Relaxed point defects in HfMg4Te6 (P-31m)

Each is one defect in a periodic cell, named by the atoms that it adds and removes. Nearby atoms may have rearranged, and its site needn't be the most stable one. Unless it was free, the lattice is the bulk crystal's, which may come from another functional.

One interstitial Ag atom (AgHf2Mg8Te12), relaxed in r2SCAN+rVV10 with the lattice free:
23
Lattice="-3.6105 -6.2536 0 7.221 0 0 0 0 13.5915" pbc="T T T"
Mg 0.059 -4.24 0.04
Mg 3.67 -2.155 0.04
Hf 0.059 -0.071 0.011
Te 2.492 -4.284 1.673
Te -1.119 -2.112 1.673
Te 2.416 -0.071 1.673
Mg 0.059 -4.24 3.373
Mg 3.67 -2.155 3.373
Te -2.373 -4.284 5.074
Te 1.238 -2.112 5.074
Te 4.924 -0.071 5.074
Mg 0.059 -4.24 6.707
Mg 3.67 -2.155 6.707
Hf 0.059 -0.071 6.735
Te 2.464 -4.236 8.427
Te -1.147 -2.16 8.427
Te 2.471 -0.071 8.427
Mg 0.059 -4.24 10.169
Mg 3.67 -2.155 10.169
Ag 0.059 -0.071 10.169
Te -2.345 -4.236 11.911
Te 1.265 -2.16 11.911
Te 4.868 -0.071 11.911
